Relaxed point defects in Co2Ni (Pnma)

Each is one defect in a periodic cell, named by the atoms that it adds and removes. Nearby atoms may have rearranged, and its site needn't be the most stable one. Unless it was free, the lattice is the bulk crystal's, which may come from another functional.

One interstitial H atom (Co16HNi8, net moment 34.7 μB), relaxed in r2SCAN with the lattice free:
25
Lattice="4.2855 -4.0119 -0.0027 0.0009 8.0247 0.0043 -0.0031 -20.0577 7.4535" pbc="T T T"
Co 1.393 0.993 0.024
Co 1.401 5.014 0.015
Co 0.689 -1 1.249
Ni 3.526 1.012 1.239
Co 0.71 2.982 1.225
Ni 3.535 -3.018 1.256
Co 2.799 -9.047 2.493
H 4.263 -8.015 2.486
Ni 1.388 -7.027 2.492
Co 2.84 -5.023 2.5
Ni 1.417 -3 2.492
Co 3.535 -11.041 3.725
Co 0.695 -9.028 3.762
Co 3.517 -6.999 3.765
Co 0.71 -5.039 3.781
Ni 2.836 -13.038 4.991
Co 1.406 -11.035 4.99
Ni 2.834 -9.033 4.993
Co 1.399 -7.022 4.988
Co 3.54 -19.062 6.222
Ni 0.693 -17.054 6.215
Co 3.545 -15.049 6.223
Ni 0.691 -13.042 6.22
Co 2.831 -21.074 7.438
Co 2.836 -17.051 7.442
